Relaxed structures from a DFT study of these cases:
- tricarbonyl(trimethylenemethane)ruthenium adsorbed on a full inhibitor layer of CF3COOH (bound by CF3COOH → C2O2F3* + ½ H2; 6.1 per nm²) on bare Cu(111)
- the reaction Ru(tmm)(CO)3 → Ru(tmm)(CO)2* + CO* (Ru(tmm)(CO)3 = tricarbonyl(trimethylenemethane)ruthenium) at a full inhibitor layer of CF3COOH (bound by CF3COOH → C2O2F3* + ½ H2; 6.1 per nm²) on bare Cu(111)
- the reaction [C2F3O2]* + Ru(tmm)(CO)3 → [C2F3O2]Ru(tmm)(CO)2* + CO (Ru(tmm)(CO)3 = tricarbonyl(trimethylenemethane)ruthenium) at a full inhibitor layer of CF3COOH (bound by CF3COOH → C2O2F3* + ½ H2; 6.1 per nm²) on bare Cu(111)
- the reaction Ru(tmm)(CO)3 → Ru(CO)3* + tmm* (Ru(tmm)(CO)3 = tricarbonyl(trimethylenemethane)ruthenium) at a full inhibitor layer of CF3COOH (bound by CF3COOH → C2O2F3* + ½ H2; 6.1 per nm²) on bare Cu(111)
- tricarbonyl(trimethylenemethane)ruthenium adsorbed on a full inhibitor layer of CF3COOH (bound by CF3COOH → C2O2F3* + ½ H2; 6.1 per nm²), less one molecule per cell, on bare Cu(111)
- the reaction Ru(tmm)(CO)3 → Ru(tmm)(CO)2* + CO* (Ru(tmm)(CO)3 = tricarbonyl(trimethylenemethane)ruthenium) at a full inhibitor layer of CF3COOH (bound by CF3COOH → C2O2F3* + ½ H2; 6.1 per nm²), less one molecule per cell, on bare Cu(111)
- the reaction [C2F3O2]* + Ru(tmm)(CO)3 → [C2F3O2]Ru(tmm)(CO)2* + CO (Ru(tmm)(CO)3 = tricarbonyl(trimethylenemethane)ruthenium) at a full inhibitor layer of CF3COOH (bound by CF3COOH → C2O2F3* + ½ H2; 6.1 per nm²), less one molecule per cell, on bare Cu(111)

They can include metastable forms and reference structures, such as a clean host or a free molecule. Learned potentials proposed many of the starting structures, and made any amorphous part.

A slab (C25Cu108F27H6O21Ru), relaxed in r2SCAN+rVV10 with the first 54 atoms held:
188
Lattice="13.0813 0 0 -6.5407 11.3288 0 0 0 30" pbc="T T F"
Cu 2.907 0 6
Cu 7.267 0 6
Cu 11.628 0 6
Cu 0.727 1.259 6
Cu 5.087 1.259 6
Cu 9.448 1.259 6
Cu -1.454 2.518 6
Cu 2.907 2.518 6
Cu 7.267 2.518 6
Cu 0.727 3.776 6
Cu 5.087 3.776 6
Cu 9.448 3.776 6
Cu -1.454 5.035 6
Cu 2.907 5.035 6
Cu 7.267 5.035 6
Cu -3.634 6.294 6
Cu 0.727 6.294 6
Cu 5.087 6.294 6
Cu -1.454 7.553 6
Cu 2.907 7.553 6
Cu 7.267 7.553 6
Cu -3.634 8.811 6
Cu 0.727 8.811 6
Cu 5.087 8.811 6
Cu -5.814 10.07 6
Cu -1.453 10.07 6
Cu 2.907 10.07 6
Cu 1.454 0 8.056
Cu 5.814 0 8.056
Cu 10.174 0 8.056
Cu -0.727 1.259 8.056
Cu 3.634 1.259 8.056
Cu 7.994 1.259 8.056
Cu 1.454 2.518 8.056
Cu 5.814 2.518 8.056
Cu 10.174 2.518 8.056
Cu -0.727 3.776 8.056
Cu 3.634 3.776 8.056
Cu 7.994 3.776 8.056
Cu -2.907 5.035 8.056
Cu 1.454 5.035 8.056
Cu 5.814 5.035 8.056
Cu -0.727 6.294 8.056
Cu 3.634 6.294 8.056
Cu 7.994 6.294 8.056
Cu -2.907 7.553 8.056
Cu 1.454 7.553 8.056
Cu 5.814 7.553 8.056
Cu -5.087 8.811 8.056
Cu -0.727 8.811 8.056
Cu 3.634 8.811 8.056
Cu -2.907 10.07 8.056
Cu 1.454 10.07 8.056
Cu 5.814 10.07 8.056
Cu 6.535 1.245 10.123
Cu 10.901 1.245 10.111
Cu 2.147 1.262 10.123
Cu -0.004 2.496 10.125
Cu 4.347 2.483 10.096
Cu 8.692 2.489 10.105
Cu 2.175 3.762 10.134
Cu 6.544 3.764 10.095
Cu 10.885 3.753 10.067
Cu 0 5.011 10.121
Cu 4.344 5.035 10.096
Cu 8.696 5.05 10.115
Cu -2.185 6.253 10.1
Cu 6.522 6.267 10.095
Cu -4.339 7.537 10.106
Cu 0.006 7.532 10.092
Cu 4.321 7.532 10.09
Cu -2.185 8.817 10.099
Cu 2.158 8.801 10.146
Cu 6.529 8.8 10.09
Cu -4.383 10.028 10.115
Cu 4.358 10.035 10.097
Cu -0.002 10.056 10.117
Cu -2.198 11.314 10.069
Cu 2.178 11.315 10.117
Cu 6.526 11.306 10.128
Cu 2.163 6.269 10.161
Cu 5.075 3.755 12.043
Cu 9.387 3.783 12.041
Cu -1.476 7.529 12.041
Cu 7.311 7.521 12.044
Cu -3.692 11.297 12.049
Cu 5.056 1.223 12.115
Cu 9.432 1.322 12.137
Cu 11.589 2.512 12.112
Cu 0.764 3.735 12.149
Cu -1.495 4.997 12.12
Cu 5.087 6.274 12.119
Cu 5.107 8.738 12.096
Cu 2.918 10.04 12.138
Cu -1.498 10.067 12.113
Cu 0.783 11.312 12.138
Cu 5.052 11.278 12.129
Cu 0.671 1.207 12.192
Cu 2.918 2.452 12.173
Cu 7.207 2.52 12.18
Cu 2.936 5.017 12.182
Cu 7.236 5.045 12.184
Cu 0.672 6.253 12.174
Cu 9.462 6.267 12.19
Cu 2.844 7.552 12.166
Cu -3.616 8.796 12.192
Cu 0.664 8.8 12.172
Cu 7.249 9.999 12.177
O -1.597 3.753 13.823
O 5.223 7.531 13.832
O -1.536 11.304 13.8
O 3.997 10.628 13.895
O 0.436 0.971 14.149
O 9.66 1.352 14.125
O 3.216 2.561 14.119
O 6.965 2.72 14.142
O 0.619 3.701 14.144
O 3.333 4.811 14.111
O 0.379 6.386 14.128
O 0.259 8.629 14.117
O 0.681 11.293 14.139
O 7.167 4.96 14.16
O -3.424 6.397 14.151
O 3.013 7.689 14.166
O -3.411 8.649 14.156
O 7.19 10.061 14.151
C -0.487 11.293 14.537
C 10.059 0.271 14.573
C -0.545 3.726 14.552
C 4.18 7.587 14.566
C 3.288 3.683 14.665
C 7.174 3.828 14.695
C -3.529 7.523 14.695
C 0.306 7.509 14.675
C -5.891 11.187 14.694
C -0.805 11.286 16.042
C 10.007 0.02 16.094
C -0.825 3.72 16.066
C 4.459 7.518 16.081
F 7.746 7.516 16.139
C 3.416 3.699 16.205
C 7.627 3.773 16.175
F 8.97 3.764 16.155
C -3.992 7.517 16.173
C 0.192 7.509 16.217
C -5.44 11.241 16.174
F -4.098 11.261 16.153
F 5.005 1.034 16.328
F -1.52 10.197 16.329
F 2.845 10.191 16.328
F 11.531 2.639 16.373
F -1.529 4.805 16.389
F 5.151 6.411 16.35
F 5.19 8.574 16.441
F 4.729 3.71 16.508
F -1.116 7.509 16.536
F 4.719 11.255 16.564
F 9.382 0.986 16.74
F 2.863 4.788 16.725
F 0.751 6.431 16.747
F 0.749 8.59 16.747
F 0.671 1.012 16.783
F 2.867 2.63 16.761
F 7.21 2.669 16.785
F 0.293 3.702 16.776
F -3.587 6.435 16.825
F 3.338 7.51 16.788
F -3.587 8.593 16.835
F 0.29 11.294 16.789
F 7.219 4.826 16.869
F -5.84 10.184 16.869
C 3.832 0.463 19.156
H 5.867 1.201 19.304
H -3.074 9.662 19.347
H -1.301 10.145 19.298
H 1.717 0.065 19.434
H 2.18 1.843 19.431
H 4.565 2.496 19.362
C -2.332 10.444 19.447
C 2.496 0.812 19.525
C 4.824 1.448 19.457
Ru 3.901 0.439 21.234
C 5.528 0.002 22.139
C 3.51 2.026 22.227
C -3.776 10.592 22.225
O -0.018 11.061 22.635
O 3.273 2.999 22.778
O -4.475 9.875 22.777

A slab (C25Cu108F27H6O21Ru), relaxed in r2SCAN+rVV10 with the first 54 atoms held:
188
Lattice="13.0813 0 0 -6.5407 11.3288 0 0 0 30" pbc="T T F"
Cu 2.907 0 6
Cu 7.267 0 6
Cu 11.628 0 6
Cu 0.727 1.259 6
Cu 5.087 1.259 6
Cu 9.448 1.259 6
Cu -1.454 2.518 6
Cu 2.907 2.518 6
Cu 7.267 2.518 6
Cu 0.727 3.776 6
Cu 5.087 3.776 6
Cu 9.448 3.776 6
Cu -1.454 5.035 6
Cu 2.907 5.035 6
Cu 7.267 5.035 6
Cu -3.634 6.294 6
Cu 0.727 6.294 6
Cu 5.087 6.294 6
Cu -1.454 7.553 6
Cu 2.907 7.553 6
Cu 7.267 7.553 6
Cu -3.634 8.811 6
Cu 0.727 8.811 6
Cu 5.087 8.811 6
Cu -5.814 10.07 6
Cu -1.453 10.07 6
Cu 2.907 10.07 6
Cu 1.454 0 8.056
Cu 5.814 0 8.056
Cu 10.174 0 8.056
Cu -0.727 1.259 8.056
Cu 3.634 1.259 8.056
Cu 7.994 1.259 8.056
Cu 1.454 2.518 8.056
Cu 5.814 2.518 8.056
Cu 10.174 2.518 8.056
Cu -0.727 3.776 8.056
Cu 3.634 3.776 8.056
Cu 7.994 3.776 8.056
Cu -2.907 5.035 8.056
Cu 1.454 5.035 8.056
Cu 5.814 5.035 8.056
Cu -0.727 6.294 8.056
Cu 3.634 6.294 8.056
Cu 7.994 6.294 8.056
Cu -2.907 7.553 8.056
Cu 1.454 7.553 8.056
Cu 5.814 7.553 8.056
Cu -5.087 8.811 8.056
Cu -0.727 8.811 8.056
Cu 3.634 8.811 8.056
Cu -2.907 10.07 8.056
Cu 1.454 10.07 8.056
Cu 5.814 10.07 8.056
Cu 8.718 0.001 10.136
Cu 2.145 1.265 10.121
Cu 6.544 1.252 10.12
Cu 10.879 1.263 10.093
Cu -0.014 2.495 10.121
Cu 4.344 2.485 10.092
Cu 2.172 3.763 10.132
Cu 6.559 3.762 10.087
Cu 10.864 3.753 10.079
Cu -0.011 5.012 10.115
Cu 4.34 5.038 10.092
Cu -2.194 6.244 10.092
Cu 6.533 6.257 10.089
Cu -4.338 7.518 10.102
Cu 0.008 7.537 10.087
Cu 4.321 7.533 10.092
Cu -2.185 8.817 10.088
Cu 6.523 8.799 10.09
Cu -4.385 10.021 10.114
Cu 4.345 10.034 10.088
Cu 0.002 10.063 10.12
Cu -2.197 11.317 10.063
Cu 6.546 11.307 10.096
Cu 8.717 2.515 10.162
Cu 8.722 5.006 10.169
Cu 2.157 6.267 10.158
Cu 2.161 8.811 10.155
Cu 5.076 3.759 12.023
Cu -1.488 7.525 12.02
Cu 7.3 7.531 12.031
Cu -3.698 11.299 12.04
Cu 5.073 11.309 12.033
Cu 5.045 1.222 12.106
Cu 7.213 2.517 12.145
Cu 11.575 2.511 12.095
Cu 0.752 3.739 12.128
Cu -1.531 4.985 12.093
Cu 5.083 6.294 12.107
Cu 5.092 8.771 12.107
Cu -1.505 10.068 12.105
Cu 0.673 1.213 12.192
Cu 9.453 1.299 12.17
Cu 2.915 2.454 12.177
Cu 2.937 5.008 12.185
Cu 7.228 5.052 12.154
Cu 0.655 6.253 12.167
Cu 9.449 6.267 12.178
Cu 2.835 7.536 12.156
Cu -3.626 8.804 12.175
Cu 0.657 8.803 12.171
Cu 7.233 10.012 12.183
Cu 2.934 10.057 12.169
Cu 0.76 11.322 12.152
O -1.678 3.773 13.779
O -1.611 11.299 13.838
O 5.195 7.529 13.865
O 9.7 1.252 14.14
O 7.105 2.718 14.106
O 0.545 3.719 14.11
O 3.3 4.784 14.132
O 7.213 4.969 14.139
O 0.299 6.399 14.124
O 0.299 8.648 14.133
O 3.419 10.342 14.08
O 0.442 0.994 14.172
O 3.152 2.534 14.151
O -3.428 6.396 14.156
O 2.97 7.563 14.161
O -3.404 8.655 14.157
O 7.164 10.078 14.18
O 0.607 11.326 14.162
C -0.625 3.747 14.502
C 4.135 7.541 14.569
C -0.56 11.304 14.56
C 9.831 0.124 14.654
C 3.24 3.659 14.684
C 7.25 3.833 14.651
C -3.529 7.528 14.68
C 0.282 7.522 14.673
C -5.909 11.209 14.712
C -0.883 3.734 16.019
C 7.645 3.765 16.138
C -4.033 7.541 16.137
C 4.388 7.515 16.087
F 7.707 7.527 16.089
C -0.845 11.291 16.073
C 9.925 0.038 16.194
C 3.373 3.689 16.223
F 8.982 3.771 16.211
C 0.14 7.513 16.21
F -4.143 11.248 16.231
C -5.483 11.253 16.197
F 11.485 2.652 16.349
F 4.974 1.039 16.402
F -1.592 4.814 16.378
F 5.09 6.414 16.402
F -1.553 10.205 16.394
F 4.693 3.713 16.531
F -1.18 7.509 16.504
F 5.116 8.576 16.454
F 4.686 11.322 16.543
F 0.244 3.723 16.718
F 2.821 4.781 16.745
F 2.806 10.259 16.651
F 0.628 1.015 16.824
F 9.373 1.084 16.804
F 2.837 2.626 16.805
F 7.195 2.689 16.763
F 7.205 4.846 16.838
F -3.648 6.437 16.824
F 0.68 6.429 16.756
F 3.264 7.511 16.792
F -3.649 8.595 16.84
F 0.682 8.586 16.771
F 0.27 11.3 16.796
F 7.165 10.186 16.881
H 6.795 7.106 18.124
Cu 8.383 5.5 18.871
C 9.579 4.137 18.971
H 7.659 9.21 19.008
C 6.779 6.699 19.134
O 10.337 3.322 19.162
H 6.117 5.831 19.231
O -1.908 7.664 19.362
C -2.908 7.459 19.879
C 7.368 8.905 20.005
C 6.575 7.712 20.162
H 7.255 9.704 20.727
Ru 8.504 7.251 20.757
C 6.332 7.299 21.484
H 5.933 6.31 21.675
H 6.19 8.042 22.257
C -3.956 8.132 22.277
O -3.593 8.702 23.205

A slab (C25Cu108F27H6O21Ru), relaxed in r2SCAN+rVV10 with the first 54 atoms held:
188
Lattice="13.0813 0 0 -6.5407 11.3288 0 0 0 30" pbc="T T F"
Cu 2.907 0 6
Cu 7.267 0 6
Cu 11.628 0 6
Cu 0.727 1.259 6
Cu 5.087 1.259 6
Cu 9.448 1.259 6
Cu -1.454 2.518 6
Cu 2.907 2.518 6
Cu 7.267 2.518 6
Cu 0.727 3.776 6
Cu 5.087 3.776 6
Cu 9.448 3.776 6
Cu -1.454 5.035 6
Cu 2.907 5.035 6
Cu 7.267 5.035 6
Cu -3.634 6.294 6
Cu 0.727 6.294 6
Cu 5.087 6.294 6
Cu -1.454 7.553 6
Cu 2.907 7.553 6
Cu 7.267 7.553 6
Cu -3.634 8.811 6
Cu 0.727 8.811 6
Cu 5.087 8.811 6
Cu -5.814 10.07 6
Cu -1.453 10.07 6
Cu 2.907 10.07 6
Cu 1.454 0 8.056
Cu 5.814 0 8.056
Cu 10.174 0 8.056
Cu -0.727 1.259 8.056
Cu 3.634 1.259 8.056
Cu 7.994 1.259 8.056
Cu 1.454 2.518 8.056
Cu 5.814 2.518 8.056
Cu 10.174 2.518 8.056
Cu -0.727 3.776 8.056
Cu 3.634 3.776 8.056
Cu 7.994 3.776 8.056
Cu -2.907 5.035 8.056
Cu 1.454 5.035 8.056
Cu 5.814 5.035 8.056
Cu -0.727 6.294 8.056
Cu 3.634 6.294 8.056
Cu 7.994 6.294 8.056
Cu -2.907 7.553 8.056
Cu 1.454 7.553 8.056
Cu 5.814 7.553 8.056
Cu -5.087 8.811 8.056
Cu -0.727 8.811 8.056
Cu 3.634 8.811 8.056
Cu -2.907 10.07 8.056
Cu 1.454 10.07 8.056
Cu 5.814 10.07 8.056
Cu 8.72 0.008 10.125
Cu 2.141 1.264 10.121
Cu 6.542 1.251 10.118
Cu 10.89 1.254 10.106
Cu -0.013 2.496 10.122
Cu 4.343 2.482 10.093
Cu 8.71 2.525 10.14
Cu 2.173 3.763 10.134
Cu 6.554 3.766 10.085
Cu 10.863 3.751 10.082
Cu -0.009 5.013 10.116
Cu 4.339 5.036 10.091
Cu -2.191 6.243 10.092
Cu 6.534 6.257 10.089
Cu -4.334 7.52 10.102
Cu 0.009 7.535 10.087
Cu 4.323 7.53 10.087
Cu -2.183 8.819 10.089
Cu 2.16 8.807 10.143
Cu 6.529 8.798 10.087
Cu -4.385 10.024 10.111
Cu 4.356 10.036 10.089
Cu 0.003 10.062 10.12
Cu -2.197 11.317 10.065
Cu 6.525 11.306 10.127
Cu 8.724 5.01 10.166
Cu 2.161 6.269 10.162
Cu 5.072 3.76 12.023
Cu -1.479 7.526 12.019
Cu 7.311 7.523 12.03
Cu -3.695 11.3 12.039
Cu 5.047 1.216 12.111
Cu 9.428 1.357 12.134
Cu 7.195 2.519 12.138
Cu 11.582 2.516 12.094
Cu 0.758 3.738 12.131
Cu -1.518 4.988 12.096
Cu 5.087 6.281 12.107
Cu 5.106 8.742 12.088
Cu 2.913 10.045 12.129
Cu -1.498 10.069 12.108
Cu 5.044 11.289 12.109
Cu 0.67 1.209 12.196
Cu 2.916 2.458 12.176
Cu 2.938 5.02 12.191
Cu 7.236 5.047 12.153
Cu 0.669 6.257 12.169
Cu 9.46 6.265 12.175
Cu 2.847 7.556 12.163
Cu -3.617 8.803 12.174
Cu 0.661 8.804 12.176
Cu 7.245 10.004 12.178
Cu 0.779 11.321 12.15
O -1.667 3.782 13.787
O -1.555 11.307 13.838
O 5.225 7.535 13.871
O 4 10.658 13.899
O 9.658 1.385 14.124
O 3.179 2.564 14.142
O 7.03 2.707 14.104
O 0.555 3.707 14.115
O 3.279 4.819 14.15
O 7.276 4.947 14.135
O -3.389 6.393 14.15
O 0.366 6.386 14.132
O 0.279 8.633 14.141
O 0.448 0.982 14.177
O 3.007 7.699 14.176
O -3.381 8.652 14.158
O 7.205 10.068 14.171
O 0.665 11.303 14.167
C -0.614 3.739 14.507
C 10.052 0.298 14.566
C 7.25 3.811 14.647
C 4.172 7.59 14.579
C -0.504 11.292 14.562
C 3.246 3.686 14.688
C -3.499 7.522 14.677
C 0.305 7.507 14.681
C -5.885 11.195 14.709
C -0.871 3.702 16.024
C 9.984 0.026 16.082
C 7.661 3.731 16.13
C -4.007 7.525 16.132
C 4.423 7.501 16.096
F 7.733 7.509 16.08
C -0.806 11.266 16.073
C 3.39 3.686 16.226
F 8.998 3.736 16.193
C 0.162 7.489 16.218
C -5.459 11.235 16.195
F -4.12 11.24 16.229
F 11.498 2.61 16.336
F 2.817 10.198 16.307
F 5.01 1.012 16.403
F -1.584 4.773 16.402
F 5.11 6.381 16.37
F -1.523 10.178 16.372
F 4.711 3.697 16.526
F -1.158 7.485 16.512
F 5.164 8.539 16.504
F 4.691 11.249 16.572
F 0.254 3.682 16.724
F 0.643 0.99 16.827
F 9.36 0.988 16.75
F 2.854 2.611 16.788
F 7.215 2.653 16.754
F 2.844 4.768 16.777
F 7.227 4.811 16.838
F -3.623 6.416 16.814
F 0.701 6.401 16.758
F 3.299 7.488 16.8
F -3.627 8.574 16.844
F 0.706 8.558 16.786
F 0.298 11.263 16.812
F 7.196 10.162 16.874
H 6.817 7.084 18.112
Cu 8.414 5.474 18.856
C 9.617 4.116 18.957
H 7.636 9.19 19.018
O 10.375 3.303 19.15
C 6.802 6.664 19.116
H 6.15 5.788 19.199
O -1.896 7.675 19.366
C -2.895 7.448 19.876
C 7.349 8.871 20.012
C 6.579 7.661 20.156
Ru 8.513 7.22 20.744
H 7.225 9.658 20.745
C 6.348 7.227 21.474
H 5.96 6.23 21.652
H 6.192 7.957 22.256
C -3.96 8.088 22.277
O -3.606 8.649 23.214

A slab (C25Cu108F27H6O21Ru), relaxed in r2SCAN+rVV10 with the first 54 atoms held:
188
Lattice="13.0813 0 0 -6.5407 11.3288 0 0 0 30" pbc="T T F"
Cu 2.907 0 6
Cu 7.267 0 6
Cu 11.628 0 6
Cu 0.727 1.259 6
Cu 5.087 1.259 6
Cu 9.448 1.259 6
Cu -1.454 2.518 6
Cu 2.907 2.518 6
Cu 7.267 2.518 6
Cu 0.727 3.776 6
Cu 5.087 3.776 6
Cu 9.448 3.776 6
Cu -1.454 5.035 6
Cu 2.907 5.035 6
Cu 7.267 5.035 6
Cu -3.634 6.294 6
Cu 0.727 6.294 6
Cu 5.087 6.294 6
Cu -1.454 7.553 6
Cu 2.907 7.553 6
Cu 7.267 7.553 6
Cu -3.634 8.811 6
Cu 0.727 8.811 6
Cu 5.087 8.811 6
Cu -5.814 10.07 6
Cu -1.453 10.07 6
Cu 2.907 10.07 6
Cu 1.454 0 8.056
Cu 5.814 0 8.056
Cu 10.174 0 8.056
Cu -0.727 1.259 8.056
Cu 3.634 1.259 8.056
Cu 7.994 1.259 8.056
Cu 1.454 2.518 8.056
Cu 5.814 2.518 8.056
Cu 10.174 2.518 8.056
Cu -0.727 3.776 8.056
Cu 3.634 3.776 8.056
Cu 7.994 3.776 8.056
Cu -2.907 5.035 8.056
Cu 1.454 5.035 8.056
Cu 5.814 5.035 8.056
Cu -0.727 6.294 8.056
Cu 3.634 6.294 8.056
Cu 7.994 6.294 8.056
Cu -2.907 7.553 8.056
Cu 1.454 7.553 8.056
Cu 5.814 7.553 8.056
Cu -5.087 8.811 8.056
Cu -0.727 8.811 8.056
Cu 3.634 8.811 8.056
Cu -2.907 10.07 8.056
Cu 1.454 10.07 8.056
Cu 5.814 10.07 8.056
Cu 4.344 0.01 10.079
Cu 8.708 0.003 10.086
Cu 10.904 1.241 10.142
Cu 2.149 1.258 10.11
Cu 6.519 1.252 10.137
Cu -0.014 2.509 10.137
Cu 8.699 2.483 10.112
Cu 2.16 3.742 10.133
Cu 10.89 3.749 10.07
Cu 6.52 3.759 10.145
Cu 0.014 5.024 10.122
Cu 4.371 5.014 10.135
Cu 8.7 5.035 10.109
Cu -2.206 6.276 10.079
Cu 2.149 6.272 10.107
Cu -0.015 7.521 10.098
Cu 4.364 7.511 10.084
Cu -2.2 8.791 10.058
Cu 2.175 8.792 10.059
Cu 6.559 8.795 10.125
Cu -4.371 10.037 10.106
Cu -0.002 10.057 10.053
Cu 4.374 10.064 10.069
Cu 6.526 11.308 10.137
Cu 4.353 2.495 10.16
Cu 6.535 6.273 10.156
Cu 8.701 7.531 10.151
Cu -1.476 5.038 12.043
Cu -1.457 10.036 12.007
Cu 2.908 10.006 12.026
Cu 0.669 1.251 12.143
Cu 11.574 2.53 12.144
Cu 9.437 3.752 12.054
Cu 2.865 5.055 12.079
Cu -1.451 7.556 12.081
Cu 2.89 7.556 12.067
Cu -3.585 8.811 12.142
Cu 0.726 8.796 12.069
Cu 5.073 8.785 12.054
Cu -3.645 11.311 12.063
Cu 0.742 11.256 12.096
Cu 5.067 1.176 12.219
Cu 9.432 1.212 12.156
Cu 2.857 2.49 12.176
Cu 7.249 2.469 12.167
Cu 0.697 3.815 12.211
Cu 5.034 3.756 12.203
Cu 7.28 5.003 12.165
Cu -3.598 6.254 12.176
Cu 5.059 6.296 12.201
Cu 7.275 7.546 12.206
Cu -5.788 10.041 12.186
Cu 5.058 11.248 12.195
Cu 0.687 6.336 12.263
O -1.683 3.009 14.042
O -2.941 8.635 14.017
O 0.545 10.786 13.984
O 5.109 0.519 14.138
O 9.472 0.943 14.087
O 0.518 1.154 14.089
O 2.938 2.465 14.132
O 7.346 2.556 14.121
O 7.525 4.796 14.087
O -3.265 6.411 14.12
O -5.376 10.334 14.1
O 4.69 10.877 14.147
O 4.83 3.674 14.165
O 0.35 3.969 14.165
O 5.153 6.563 14.15
O 0.138 6.842 14.172
O 7.133 7.626 14.181
F 2.765 7.738 14.442
F 2.653 5.541 14.461
C 0.881 0.097 14.646
C -0.718 3.542 14.648
C -3.146 7.547 14.622
C -0.487 11.164 14.592
C 10.274 0.184 14.661
C 3.88 3.061 14.699
C 7.475 3.679 14.652
C 6.098 7.167 14.71
C 2.297 6.663 15.141
C 0.775 6.768 15.276
C -0.572 10.655 16.049
F 0.011 9.451 16.119
C 1.074 0.159 16.177
C 3.863 3.039 16.246
C 7.684 3.711 16.18
C -0.967 3.774 16.153
C 5.855 7.49 16.208
C -3.232 7.66 16.16
F 4.998 8.535 16.232
C 3.455 11.268 16.164
F -1.716 4.882 16.266
F 2.906 6.631 16.296
F 2.765 10.115 16.279
F 2.384 0.228 16.429
F 8.997 3.634 16.421
O 0.33 6.791 16.415
F -3.865 8.773 16.51
F -1.825 10.543 16.455
F 9.264 0.914 16.687
F 0.491 1.238 16.697
F 4.439 1.922 16.695
F 11.45 2.761 16.702
F 2.613 3.091 16.705
F 4.531 4.081 16.741
F 7.229 4.843 16.709
F 9.239 6.607 16.689
F -1.999 7.72 16.666
F 7.081 2.69 16.78
F 0.165 3.96 16.825
F -5.958 10.412 16.778
F 6.623 0.147 16.872
F 5.291 6.486 16.867
F 6.951 7.835 16.852
F 4.578 11.157 16.865
H 3.226 7.909 18.162
H 2.905 5.37 18.3
Ru 0.532 6.965 18.631
C -0.454 8.562 18.882
C -0.888 5.755 19.001
C 2.538 7.978 18.993
C 2.246 5.553 19.138
O -0.985 9.528 19.198
O -1.698 5.038 19.377
H 2.438 8.954 19.45
O 8.208 0.254 19.582
C 7.459 1.094 19.626
H 1.926 4.686 19.701
C 2.251 6.825 19.776
C 1.149 7.01 20.687
H 1.031 7.976 21.163
H 0.809 6.161 21.267
